Relaxed structures from a DFT study of these cases:
- HfCl4 adsorbed on a full inhibitor layer of trichloro(propyl)silane (bound by Si(nPr)Cl3 + H* → SiC3H7Cl2* + HCl; 2.6 per nm²) on amorphous Si3N4 with 4.3 NH2 and 4.3 NH per nm²
- the reaction N-H* + HfCl4 → N-HfCl3* + HCl at a full inhibitor layer of trichloro(propyl)silane (bound by Si(nPr)Cl3 + H* → SiC3H7Cl2* + HCl; 2.6 per nm²) on amorphous Si3N4 with 4.3 NH2 and 4.3 NH per nm²
- the reaction N-[C3H7Cl2Si]* + HfCl4 → N-HfCl3* + [C3H7Cl2Si]Cl at a full inhibitor layer of trichloro(propyl)silane (bound by Si(nPr)Cl3 + H* → SiC3H7Cl2* + HCl; 2.6 per nm²) on amorphous Si3N4 with 4.3 NH2 and 4.3 NH per nm²
- HfCl4 adsorbed on a full inhibitor layer of trichloro(propyl)silane (bound by Si(nPr)Cl3 + H* → SiC3H7Cl2* + HCl; 2.6 per nm²), less one molecule per cell, on amorphous Si3N4 with 4.3 NH2 and 4.3 NH per nm²
- the reaction N-[C3H7Cl2Si]* + HfCl4 → N-HfCl3* + [C3H7Cl2Si]Cl at a full inhibitor layer of trichloro(propyl)silane (bound by Si(nPr)Cl3 + H* → SiC3H7Cl2* + HCl; 2.6 per nm²), less one molecule per cell, on amorphous Si3N4 with 4.3 NH2 and 4.3 NH per nm²
- the reaction N-H* + HfCl4 → N-HfCl3* + HCl at a full inhibitor layer of trichloro(propyl)silane (bound by Si(nPr)Cl3 + H* → SiC3H7Cl2* + HCl; 2.6 per nm²), less one molecule per cell, on amorphous Si3N4 with 4.3 NH2 and 4.3 NH per nm²

They can include metastable forms and reference structures, such as a clean host or a free molecule. Learned potentials proposed many of the starting structures, and made any amorphous part.

A slab (C9Cl10H46HfN46Si34), relaxed in r2SCAN+rVV10 with the first 39 atoms held:
146
Lattice="10.7284 0 0 0.5929 10.8538 0 0 0 27.5" pbc="T T F"
H 2.188 4.547 6
H 5.754 2.33 6.18
H 10.494 4.261 6.169
H 3.997 7.335 6.398
H 6.981 8.052 6.417
H 3.483 2.948 6.589
H 6.258 10.457 6.727
H 5.228 4.859 6.786
Si 1.007 4.577 6.898
H 1.956 8.568 7.009
H 10.335 1.802 7.178
N 3.734 6.919 7.282
Si 5.192 1.868 7.478
N 3.711 2.662 7.536
N 8.811 6.255 7.483
H 2.967 10.382 7.474
N 5.474 0.144 7.553
H 8.732 0.884 7.605
H 11.187 8.916 7.608
N 0.959 6.191 7.706
Si 7.428 7.49 7.714
N 8.138 0.096 7.828
Si 4.791 5.75 7.882
Si 2.231 7.385 7.867
N 10.335 8.554 8.019
N 1.193 3.546 8.275
Si 10.277 6.88 8.401
N 3.258 10.443 8.433
Si 10.619 2.415 8.501
N 6.178 6.616 8.522
Si 6.697 0.455 8.707
N 6.376 2.136 8.839
Si 2.889 3.427 8.774
Si 9.291 9.658 8.783
Si 8.696 4.95 8.914
N 7.897 8.588 8.904
N 9.094 3.269 8.985
N 3.942 4.813 9.137
N 2.371 7.853 9.543
Si 2.27 0.797 9.616
N 0.549 1.148 9.561
Si 3.488 9.258 9.629
Si 7.49 3.034 9.843
N 9.788 5.971 9.795
N 7.274 4.745 9.89
N 3.088 2.264 9.997
N 4.984 8.63 10
Si 6.64 8.921 10.044
Si 6.427 6.204 10.219
N 7.103 10.535 10.341
N 9.644 10.541 10.301
Si 3.924 5.089 10.825
N 3.424 10.555 10.808
Si 10.524 0.281 10.883
Si 1.97 7.054 11.088
N 7.029 7.602 11.129
N 5.009 6.285 11.22
N 2.297 5.338 11.271
N 7.76 2.481 11.474
Si 10.018 5.747 11.46
Si 8.429 10.345 11.495
Si 3.651 2.454 11.626
N 4.641 3.8 11.645
Si 4.711 7.935 11.617
N 0.972 9.677 11.554
N 0.386 7.051 11.748
N 10.516 4.119 11.831
N 3.032 7.997 12.111
N 4.742 1.267 12.209
N 10.467 1.349 12.271
Si 9.426 2.779 12.289
N 8.988 8.876 12.341
Si 4.381 10.71 12.262
Si 1.458 4.266 12.406
Si 10.648 8.578 12.361
Si 6.437 1.76 12.547
N 8.701 6.034 12.536
N 2.216 2.696 12.57
H 4.951 4.081 12.572
Si 7.932 7.539 12.572
N 5.245 9.274 12.591
Si 2.166 9.379 12.767
N 7.359 0.363 12.873
Si 1.258 1.409 13.23
H 8.655 5.401 13.328
N 2.924 10.833 13.3
H 5.79 9.18 13.436
N 0.898 8.764 13.835
H 8.037 10.77 13.771
N 9.017 3.221 13.909
N 6.235 2.731 13.973
N 1.583 4.984 13.957
H 6.974 3.432 14.067
H 1.329 5.955 14.076
N 7.216 7.816 14.147
H 9.816 3.621 14.391
H 8.645 2.497 14.513
Cl 4.594 6.252 14.526
H 7.742 8.572 14.585
N 0.802 1.866 14.818
H 1.308 4.433 14.76
H 10.697 1.455 15.214
H 3.578 3.383 15.266
Si 6.33 6.975 15.342
Cl 5.027 0.235 15.381
H 1.539 1.857 15.512
Si 5.639 2.219 15.488
Si 0.634 8.921 15.466
Cl 9.828 10.28 15.842
H 2.636 10.148 15.947
Cl 7.379 5.325 16
C 4.2 3.176 16.15
Cl 10.504 7.111 16.17
H 4.571 4.154 16.474
H 2.764 8.473 16.455
C 2.106 9.351 16.485
H 5.202 8.744 16.589
Cl 7.209 2.114 16.843
C 5.931 7.968 16.847
H 7.646 9.275 16.858
H 3.05 1.531 16.963
C 3.368 2.537 17.266
Cl 10.307 3.923 17.268
H 2.448 3.121 17.385
H 5.414 7.28 17.528
C 7.151 8.58 17.539
H 7.88 7.794 17.759
Cl 2.73 6.146 17.901
C 1.819 9.759 17.934
H 1.28 10.712 17.939
H 3.793 10.576 18.294
H 1.146 9.034 18.405
H 4.949 1.789 18.558
C 4.085 2.454 18.606
Hf 0.622 5.49 18.621
H 6.133 10.163 18.61
H 3.6 8.91 18.829
C 6.801 9.324 18.82
C 3.094 9.876 18.757
H 4.445 3.441 18.912
H 7.699 9.721 19.297
H 3.417 2.084 19.385
H 6.3 8.666 19.535
Cl 10.009 7.079 19.643
H 2.887 10.226 19.77
Cl 1.196 4.171 20.417

A slab (C9Cl10H46HfN46Si34), relaxed in r2SCAN+rVV10 with the first 39 atoms held:
146
Lattice="10.7284 0 0 0.5929 10.8538 0 0 0 27.5" pbc="T T F"
H 2.188 4.547 6
H 5.754 2.33 6.18
H 10.494 4.261 6.169
H 3.997 7.335 6.398
H 6.981 8.052 6.417
H 3.483 2.948 6.589
H 6.258 10.457 6.727
H 5.228 4.859 6.786
Si 1.007 4.577 6.898
H 1.956 8.568 7.009
H 10.335 1.802 7.178
N 3.734 6.919 7.282
Si 5.192 1.868 7.478
N 3.711 2.662 7.536
N 8.811 6.255 7.483
H 2.967 10.382 7.474
N 5.474 0.144 7.553
H 8.732 0.884 7.605
H 11.187 8.916 7.608
N 0.959 6.191 7.706
Si 7.428 7.49 7.714
N 8.138 0.096 7.828
Si 4.791 5.75 7.882
Si 2.231 7.385 7.867
N 10.335 8.554 8.019
N 1.193 3.546 8.275
Si 10.277 6.88 8.401
N 3.258 10.443 8.433
Si 10.619 2.415 8.501
N 6.178 6.616 8.522
Si 6.697 0.455 8.707
N 6.376 2.136 8.839
Si 2.889 3.427 8.774
Si 9.291 9.658 8.783
Si 8.696 4.95 8.914
N 7.897 8.588 8.904
N 9.094 3.269 8.985
N 3.942 4.813 9.137
N 2.371 7.853 9.543
Si 2.271 0.799 9.616
N 0.551 1.147 9.556
Si 3.487 9.259 9.629
Si 7.491 3.032 9.848
N 9.785 5.975 9.793
N 7.276 4.745 9.893
N 3.087 2.268 10.002
N 4.984 8.63 9.998
Si 6.639 8.922 10.043
Si 6.427 6.205 10.219
N 7.105 10.535 10.34
N 9.648 10.542 10.299
Si 3.928 5.086 10.825
N 3.429 10.559 10.807
Si 10.531 0.281 10.885
Si 1.971 7.05 11.091
N 7.027 7.602 11.128
N 5.008 6.286 11.22
N 2.304 5.332 11.283
N 7.767 2.48 11.48
Si 10.009 5.751 11.455
N 0.97 9.668 11.546
Si 8.433 10.342 11.491
Si 3.658 2.458 11.63
N 4.656 3.798 11.636
Si 4.709 7.938 11.614
N 10.503 4.126 11.822
N 0.385 7.043 11.751
N 3.032 7.995 12.111
N 4.74 1.269 12.222
N 10.491 1.35 12.27
Si 9.436 2.764 12.296
N 8.986 8.871 12.335
Si 4.375 10.712 12.267
Si 1.43 4.258 12.393
Si 10.646 8.575 12.36
N 8.702 6.04 12.54
Si 6.445 1.753 12.556
N 2.229 2.72 12.586
H 5.001 4.07 12.553
Si 7.927 7.543 12.572
N 5.244 9.276 12.587
Si 2.159 9.375 12.763
N 7.366 0.355 12.87
Si 1.287 1.421 13.267
H 8.611 5.383 13.308
N 2.915 10.824 13.298
H 5.763 9.176 13.446
N 0.889 8.765 13.833
H 8.057 10.771 13.771
N 9.05 3.212 13.921
N 6.256 2.712 13.986
N 1.324 4.869 14.01
H 7.051 3.35 14.104
H 0.887 5.777 14.124
N 7.205 7.814 14.145
H 9.812 3.729 14.349
H 2.186 4.873 14.543
Cl 4.584 6.264 14.508
H 8.795 2.467 14.56
H 7.703 8.591 14.577
N 0.973 1.833 14.89
H 0.935 2.825 15.091
H 3.531 3.171 15.203
Si 6.335 6.963 15.342
Cl 5.091 0.175 15.382
H 0.262 1.342 15.414
Si 5.642 2.178 15.49
Si 0.635 8.927 15.466
Cl 9.845 10.308 15.837
H 2.634 10.164 15.931
Cl 7.374 5.302 15.962
C 4.156 3.088 16.104
Cl 10.485 7.131 16.177
H 4.469 4.106 16.361
H 2.773 8.488 16.442
C 2.113 9.363 16.472
H 5.218 8.726 16.604
H 2.994 1.478 16.932
Cl 7.191 2.124 16.865
C 5.937 7.94 16.855
H 7.692 9.199 16.869
C 3.336 2.47 17.238
H 2.419 3.06 17.349
Cl 10.238 3.901 17.311
H 5.412 7.252 17.528
C 7.166 8.529 17.553
Cl 2.734 6.088 17.801
H 7.868 7.726 17.795
C 1.831 9.779 17.92
H 1.345 10.76 17.917
H 3.838 10.496 18.306
H 1.116 9.091 18.383
H 4.918 1.732 18.538
C 4.059 2.405 18.575
Hf 0.651 5.444 18.606
H 6.174 10.153 18.585
H 3.555 8.842 18.841
C 6.817 9.302 18.817
C 3.1 9.832 18.759
H 4.428 3.391 18.87
H 7.718 9.683 19.3
H 3.39 2.052 19.36
H 6.29 8.668 19.534
Cl 10.092 7.069 19.64
H 2.897 10.193 19.768
Cl 1.27 4.145 20.4

A slab (C9Cl6H46N46Si34), relaxed in r2SCAN+rVV10 with the first 39 atoms held:
141
Lattice="10.7284 0 0 0.5929 10.8538 0 0 0 27.5" pbc="T T F"
H 2.188 4.547 6
H 5.754 2.33 6.18
H 10.494 4.261 6.169
H 3.997 7.335 6.398
H 6.981 8.052 6.417
H 3.483 2.948 6.589
H 6.258 10.457 6.727
H 5.228 4.859 6.786
Si 1.007 4.577 6.898
H 1.956 8.568 7.009
H 10.335 1.802 7.178
N 3.734 6.919 7.282
Si 5.192 1.868 7.478
N 3.711 2.662 7.536
N 8.811 6.255 7.483
H 2.967 10.382 7.474
N 5.474 0.144 7.553
H 8.732 0.884 7.605
H 11.187 8.916 7.608
N 0.959 6.191 7.706
Si 7.428 7.49 7.714
N 8.138 0.096 7.828
Si 4.791 5.75 7.882
Si 2.231 7.385 7.867
N 10.335 8.554 8.019
N 1.193 3.546 8.275
Si 10.277 6.88 8.401
N 3.258 10.443 8.433
Si 10.619 2.415 8.501
N 6.178 6.616 8.522
Si 6.697 0.455 8.707
N 6.376 2.136 8.839
Si 2.889 3.427 8.774
Si 9.291 9.658 8.783
Si 8.696 4.95 8.914
N 7.897 8.588 8.904
N 9.094 3.269 8.985
N 3.942 4.813 9.137
N 2.371 7.853 9.543
Si 2.271 0.798 9.616
N 0.55 1.148 9.56
Si 3.488 9.258 9.63
Si 7.489 3.034 9.844
N 9.788 5.97 9.794
N 7.274 4.745 9.89
N 3.09 2.265 9.998
N 4.984 8.628 10.001
Si 6.639 8.92 10.044
Si 6.427 6.205 10.219
N 7.105 10.534 10.341
N 9.646 10.542 10.3
Si 3.924 5.09 10.824
N 3.429 10.558 10.807
Si 10.527 0.279 10.883
Si 1.969 7.055 11.088
N 7.03 7.6 11.127
N 5.008 6.286 11.221
N 2.296 5.338 11.267
N 7.759 2.483 11.477
Si 10.018 5.745 11.459
Si 8.431 10.341 11.494
Si 3.652 2.455 11.627
N 4.641 3.802 11.646
Si 4.707 7.936 11.618
N 0.974 9.675 11.552
N 0.386 7.048 11.747
N 10.515 4.117 11.831
N 3.03 7.997 12.114
N 4.742 1.268 12.212
N 10.469 1.347 12.271
Si 9.427 2.776 12.289
N 8.988 8.873 12.335
Si 4.38 10.71 12.262
Si 1.458 4.268 12.401
Si 10.649 8.576 12.36
Si 6.439 1.755 12.55
N 8.699 6.03 12.532
N 2.216 2.698 12.572
H 4.955 4.083 12.571
Si 7.935 7.537 12.567
N 5.244 9.273 12.593
Si 2.16 9.378 12.775
N 7.355 0.355 12.871
Si 1.26 1.41 13.229
H 8.663 5.407 13.332
N 2.923 10.834 13.3
H 5.795 9.182 13.432
N 0.891 8.764 13.834
H 8.066 10.78 13.775
N 9.024 3.201 13.915
N 6.242 2.72 13.981
N 1.58 4.989 13.95
H 6.98 3.422 14.079
H 1.304 5.953 14.077
N 7.223 7.812 14.145
H 9.831 3.585 14.396
H 8.656 2.463 14.504
Cl 4.615 6.231 14.524
H 7.765 8.554 14.586
N 0.818 1.866 14.831
H 1.323 4.429 14.751
H 10.731 1.412 15.224
H 3.504 3.38 15.339
Si 6.352 6.958 15.338
Cl 4.996 0.242 15.374
H 1.579 1.789 15.495
Si 5.615 2.221 15.485
Si 0.579 8.868 15.465
Cl 9.821 10.312 15.818
Cl 7.406 5.308 15.995
H 2.615 10.054 16.027
C 4.2 3.192 16.169
Cl 10.42 7.128 16.154
H 4.594 4.176 16.442
H 2.681 8.362 16.486
C 2.045 9.257 16.522
H 5.216 8.729 16.555
C 5.927 7.947 16.84
Cl 7.124 2.116 16.909
H 7.678 9.208 16.909
H 3.063 1.595 17.082
H 1.619 3.667 17.142
C 3.48 2.568 17.366
H 5.376 7.264 17.5
C 7.122 8.55 17.581
C 2.374 3.467 17.906
H 7.815 7.753 17.867
C 1.727 9.626 17.973
H 1.171 10.569 17.991
H 4.202 2.354 18.161
H 2.778 4.43 18.226
H 1.06 8.875 18.408
H 3.663 10.497 18.414
H 6.081 10.195 18.528
H 1.871 3.011 18.761
C 6.711 9.349 18.81
C 2.981 9.75 18.826
H 3.523 8.802 18.863
H 7.585 9.743 19.332
H 6.147 8.73 19.513
H 2.742 10.04 19.851

A slab (C9Cl6H46N46Si34), relaxed in r2SCAN+rVV10 with the first 39 atoms held:
141
Lattice="10.7284 0 0 0.5929 10.8538 0 0 0 27.5" pbc="T T F"
H 2.188 4.547 6
H 5.754 2.33 6.18
H 10.494 4.261 6.169
H 3.997 7.335 6.398
H 6.981 8.052 6.417
H 3.483 2.948 6.589
H 6.258 10.457 6.727
H 5.228 4.859 6.786
Si 1.007 4.577 6.898
H 1.956 8.568 7.009
H 10.335 1.802 7.178
N 3.734 6.919 7.282
Si 5.192 1.868 7.478
N 3.711 2.662 7.536
N 8.811 6.255 7.483
H 2.967 10.382 7.474
N 5.474 0.144 7.553
H 8.732 0.884 7.605
H 11.187 8.916 7.608
N 0.959 6.191 7.706
Si 7.428 7.49 7.714
N 8.138 0.096 7.828
Si 4.791 5.75 7.882
Si 2.231 7.385 7.867
N 10.335 8.554 8.019
N 1.193 3.546 8.275
Si 10.277 6.88 8.401
N 3.258 10.443 8.433
Si 10.619 2.415 8.501
N 6.178 6.616 8.522
Si 6.697 0.455 8.707
N 6.376 2.136 8.839
Si 2.889 3.427 8.774
Si 9.291 9.658 8.783
Si 8.696 4.95 8.914
N 7.897 8.588 8.904
N 9.094 3.269 8.985
N 3.942 4.813 9.137
N 2.371 7.853 9.543
Si 2.271 0.798 9.616
N 0.55 1.148 9.559
Si 3.487 9.259 9.63
Si 7.489 3.034 9.844
N 9.788 5.97 9.794
N 7.274 4.745 9.89
N 3.089 2.265 9.997
N 4.984 8.63 10
Si 6.639 8.921 10.043
Si 6.426 6.204 10.22
N 7.103 10.535 10.34
N 9.645 10.543 10.299
Si 3.924 5.089 10.824
N 3.427 10.557 10.808
Si 10.526 0.279 10.882
Si 1.97 7.055 11.088
N 7.026 7.603 11.13
N 5.008 6.286 11.22
N 2.297 5.339 11.268
N 7.759 2.482 11.475
Si 10.019 5.746 11.459
Si 8.431 10.345 11.493
Si 3.651 2.455 11.627
N 4.642 3.801 11.645
Si 4.711 7.937 11.618
N 0.974 9.676 11.551
N 0.386 7.049 11.745
N 10.515 4.119 11.832
N 3.033 7.999 12.112
N 4.741 1.268 12.214
N 10.469 1.349 12.268
Si 9.427 2.777 12.287
N 8.989 8.875 12.335
Si 4.379 10.711 12.264
Si 1.459 4.269 12.404
Si 10.65 8.577 12.36
N 8.699 6.033 12.531
Si 6.438 1.758 12.55
N 2.216 2.699 12.571
H 4.957 4.081 12.569
Si 7.935 7.54 12.569
N 5.245 9.275 12.594
Si 2.161 9.379 12.773
N 7.36 0.361 12.873
Si 1.258 1.412 13.229
H 8.663 5.409 13.332
N 2.922 10.835 13.301
H 5.796 9.183 13.434
N 0.894 8.762 13.832
H 8.042 10.767 13.771
N 9.019 3.203 13.913
N 6.239 2.726 13.979
N 1.585 4.992 13.952
H 6.992 3.413 14.077
H 1.316 5.959 14.07
N 7.226 7.817 14.148
H 9.824 3.59 14.393
H 8.661 2.458 14.501
Cl 4.616 6.245 14.529
H 7.782 8.548 14.592
N 0.806 1.877 14.823
H 1.314 4.44 14.755
H 10.726 1.414 15.219
H 3.586 3.404 15.248
Si 6.355 6.965 15.343
Cl 5.008 0.243 15.397
H 1.563 1.836 15.495
Si 5.632 2.223 15.492
Si 0.593 8.869 15.465
Cl 9.843 10.316 15.823
Cl 7.405 5.314 16
H 2.652 10.028 15.977
C 4.195 3.194 16.139
Cl 10.432 7.134 16.162
H 4.577 4.17 16.459
H 2.691 8.348 16.486
C 2.073 9.257 16.501
H 5.21 8.723 16.577
C 5.942 7.956 16.849
H 3 1.579 16.946
Cl 7.191 2.119 16.863
H 7.664 9.255 16.856
C 3.334 2.579 17.249
H 2.429 3.189 17.357
H 5.423 7.268 17.529
C 7.149 8.586 17.549
H 7.87 7.806 17.812
C 1.782 9.677 17.945
H 1.25 10.634 17.939
H 3.751 10.501 18.312
H 1.103 8.957 18.413
H 6.093 10.199 18.532
H 4.882 1.792 18.559
C 4.034 2.479 18.597
H 3.565 8.834 18.843
C 6.766 9.379 18.791
C 3.054 9.797 18.772
H 4.417 3.453 18.91
H 7.649 9.809 19.267
H 3.348 2.121 19.367
H 6.258 8.747 19.524
H 2.845 10.143 19.786

A slab (C9Cl6H46N46Si34), relaxed in r2SCAN+rVV10 with the first 39 atoms held:
141
Lattice="10.7284 0 0 0.5929 10.8538 0 0 0 27.5" pbc="T T F"
H 2.188 4.547 6
H 5.754 2.33 6.18
H 10.494 4.261 6.169
H 3.997 7.335 6.398
H 6.981 8.052 6.417
H 3.483 2.948 6.589
H 6.258 10.457 6.727
H 5.228 4.859 6.786
Si 1.007 4.577 6.898
H 1.956 8.568 7.009
H 10.335 1.802 7.178
N 3.734 6.919 7.282
Si 5.192 1.868 7.478
N 3.711 2.662 7.536
N 8.811 6.255 7.483
H 2.967 10.382 7.474
N 5.474 0.144 7.553
H 8.732 0.884 7.605
H 11.187 8.916 7.608
N 0.959 6.191 7.706
Si 7.428 7.49 7.714
N 8.138 0.096 7.828
Si 4.791 5.75 7.882
Si 2.231 7.385 7.867
N 10.335 8.554 8.019
N 1.193 3.546 8.275
Si 10.277 6.88 8.401
N 3.258 10.443 8.433
Si 10.619 2.415 8.501
N 6.178 6.616 8.522
Si 6.697 0.455 8.707
N 6.376 2.136 8.839
Si 2.889 3.427 8.774
Si 9.291 9.658 8.783
Si 8.696 4.95 8.914
N 7.897 8.588 8.904
N 9.094 3.269 8.985
N 3.942 4.813 9.137
N 2.371 7.853 9.543
Si 2.272 0.799 9.616
N 0.552 1.149 9.557
Si 3.487 9.26 9.63
Si 7.492 3.032 9.846
N 9.785 5.974 9.792
N 7.276 4.745 9.893
N 3.089 2.268 10.001
N 4.984 8.629 9.999
Si 6.639 8.922 10.043
Si 6.427 6.205 10.219
N 7.106 10.535 10.34
N 9.649 10.545 10.299
Si 3.929 5.086 10.825
N 3.431 10.56 10.807
Si 10.534 0.279 10.885
Si 1.971 7.052 11.092
N 7.026 7.602 11.128
N 5.008 6.286 11.222
N 2.306 5.333 11.287
N 7.769 2.477 11.477
Si 10.009 5.751 11.453
N 0.973 9.667 11.544
Si 8.435 10.344 11.49
Si 3.659 2.458 11.628
N 4.658 3.797 11.634
Si 4.708 7.939 11.615
N 0.385 7.042 11.749
N 10.501 4.125 11.823
N 3.031 7.997 12.112
N 4.74 1.268 12.224
N 10.495 1.349 12.271
Si 9.438 2.76 12.294
N 8.987 8.871 12.332
Si 4.375 10.711 12.269
Si 1.429 4.255 12.391
Si 10.648 8.575 12.358
H 5.004 4.069 12.55
N 8.696 6.037 12.534
Si 6.446 1.75 12.552
N 2.23 2.719 12.582
Si 7.929 7.543 12.569
N 5.246 9.276 12.589
Si 2.155 9.374 12.771
N 7.373 0.358 12.871
Si 1.291 1.419 13.268
H 8.623 5.395 13.316
N 2.915 10.824 13.301
H 5.77 9.179 13.445
N 0.886 8.766 13.83
H 8.039 10.757 13.767
N 9.05 3.197 13.924
N 6.262 2.717 13.979
N 1.321 4.851 14.015
H 7.065 3.346 14.094
H 0.885 5.756 14.153
N 7.219 7.817 14.15
H 9.806 3.727 14.346
H 2.185 4.834 14.545
Cl 4.571 6.33 14.521
H 8.814 2.439 14.556
H 7.759 8.564 14.587
N 0.991 1.84 14.896
H 0.898 2.834 15.069
H 3.391 2.827 15.291
Cl 5.071 0.196 15.385
H 0.306 1.32 15.426
Si 6.345 6.98 15.351
Si 5.633 2.198 15.478
Si 0.58 8.88 15.463
Cl 9.861 10.359 15.811
H 4.308 4.165 15.974
Cl 7.342 5.292 15.977
H 2.598 10.076 16.044
C 4.13 3.09 16.062
Cl 10.378 7.156 16.143
H 2.703 8.366 16.442
C 2.051 9.248 16.515
H 5.216 8.736 16.594
Cl 7.147 2.129 16.898
C 5.945 7.964 16.861
H 7.7 9.223 16.859
H 2.503 2.868 17.449
C 3.59 2.743 17.455
H 5.425 7.276 17.54
C 7.156 8.588 17.562
H 3.763 1.685 17.676
H 7.852 7.799 17.861
C 1.745 9.564 17.981
H 1.169 10.493 18.034
H 3.974 4.666 18.37
H 1.106 8.784 18.406
H 3.669 10.465 18.396
H 6.119 10.256 18.471
H 5.283 3.503 18.589
C 4.197 3.61 18.551
H 3.573 8.761 18.826
C 6.767 9.429 18.77
C 3.012 9.698 18.814
H 7.651 9.855 19.248
H 3.797 3.348 19.532
H 6.232 8.833 19.513
H 2.789 9.971 19.847

A slab (C9Cl10H46HfN46Si34), relaxed in r2SCAN+rVV10 with the first 39 atoms held:
146
Lattice="10.7284 0 0 0.5929 10.8538 0 0 0 27.5" pbc="T T F"
H 2.188 4.547 6
H 5.754 2.33 6.18
H 10.494 4.261 6.169
H 3.997 7.335 6.398
H 6.981 8.052 6.417
H 3.483 2.948 6.589
H 6.258 10.457 6.727
H 5.228 4.859 6.786
Si 1.007 4.577 6.898
H 1.956 8.568 7.009
H 10.335 1.802 7.178
N 3.734 6.919 7.282
Si 5.192 1.868 7.478
N 3.711 2.662 7.536
N 8.811 6.255 7.483
H 2.967 10.382 7.474
N 5.474 0.144 7.553
H 8.732 0.884 7.605
H 11.187 8.916 7.608
N 0.959 6.191 7.706
Si 7.428 7.49 7.714
N 8.138 0.096 7.828
Si 4.791 5.75 7.882
Si 2.231 7.385 7.867
N 10.335 8.554 8.019
N 1.193 3.546 8.275
Si 10.277 6.88 8.401
N 3.258 10.443 8.433
Si 10.619 2.415 8.501
N 6.178 6.616 8.522
Si 6.697 0.455 8.707
N 6.376 2.136 8.839
Si 2.889 3.427 8.774
Si 9.291 9.658 8.783
Si 8.696 4.95 8.914
N 7.897 8.588 8.904
N 9.094 3.269 8.985
N 3.942 4.813 9.137
N 2.371 7.853 9.543
Si 2.274 0.797 9.613
N 0.554 1.16 9.569
Si 3.49 9.26 9.629
N 9.781 5.976 9.796
Si 7.495 3.035 9.869
N 7.277 4.746 9.893
N 3.109 2.259 9.978
N 4.986 8.621 9.985
Si 6.639 8.92 10.043
Si 6.427 6.204 10.216
N 7.107 10.533 10.341
N 9.644 10.561 10.3
Si 3.932 5.085 10.827
N 3.438 10.561 10.798
Si 10.527 0.294 10.894
Si 1.969 7.058 11.093
N 7.042 7.591 11.113
N 5.009 6.287 11.218
N 2.31 5.334 11.32
N 7.772 2.532 11.54
Si 9.999 5.766 11.456
N 0.977 9.682 11.542
Si 8.43 10.338 11.495
Si 3.676 2.444 11.599
N 4.661 3.797 11.64
Si 4.702 7.938 11.605
N 10.485 4.139 11.843
N 0.386 7.042 11.755
N 3.031 8.006 12.093
N 4.76 1.259 12.175
N 10.486 1.359 12.293
Si 1.422 4.211 12.35
N 8.997 8.876 12.325
Si 4.391 10.707 12.252
Si 9.456 2.769 12.354
Si 10.658 8.586 12.362
N 2.222 2.693 12.509
Si 6.444 1.746 12.583
H 4.932 4.083 12.576
N 8.68 6.039 12.551
Si 7.921 7.563 12.565
N 5.252 9.271 12.563
Si 2.161 9.377 12.773
N 7.322 0.318 12.877
Si 1.314 1.399 13.264
N 2.943 10.816 13.285
H 5.816 9.192 13.395
H 8.889 5.682 13.477
H 7.66 0.027 13.784
N 0.907 8.76 13.816
N 6.221 2.636 14.045
N 9.314 3.079 14.107
H 6.582 3.581 14.089
N 1.33 4.747 14.056
N 7.16 7.845 14.108
H 0.863 5.653 14.153
H 8.655 3.815 14.345
H 2.267 4.923 14.423
Cl 4.425 6.401 14.433
H 8.975 2.256 14.607
H 7.653 8.61 14.567
N 1.03 1.783 14.877
Cl 4.892 0.175 15.328
Si 6.215 7.012 15.26
Si 0.528 8.741 15.445
H 1.334 1.028 15.48
Si 5.725 2.055 15.589
Cl 7.156 5.248 15.73
Cl 10.077 7.059 15.777
Cl 9.937 10.282 15.854
Hf 0.561 3.46 15.964
H 3.532 2.707 16.098
H 4.564 4.118 16.157
H 2.563 9.673 16.342
H 2.559 7.912 16.409
C 4.493 3.078 16.481
H 5.084 8.678 16.596
C 1.948 8.802 16.611
Cl 7.336 1.652 16.789
C 5.855 7.931 16.812
H 7.548 9.279 16.803
Cl 2.035 5.102 16.934
Cl 9.448 4.048 17.286
H 5.381 7.205 17.484
C 7.06 8.586 17.495
H 7.805 7.823 17.742
Cl 1.174 1.925 17.771
C 4.515 2.99 18.016
C 1.566 8.857 18.095
H 4.758 1.972 18.338
H 0.913 8.011 18.333
H 0.992 9.768 18.285
H 3.504 3.184 18.374
H 6.498 3.85 18.353
H 5.164 5.007 18.413
H 5.948 10.145 18.508
C 5.463 3.985 18.667
C 6.656 9.349 18.749
H 3.462 9.66 18.77
H 3.349 7.895 18.859
C 2.793 8.826 18.995
H 7.525 9.807 19.225
H 6.179 8.688 19.476
H 2.25 1.659 19.814
H 5.425 3.889 19.753
H 2.516 8.904 20.047
Cl 2.925 1.319 20.862
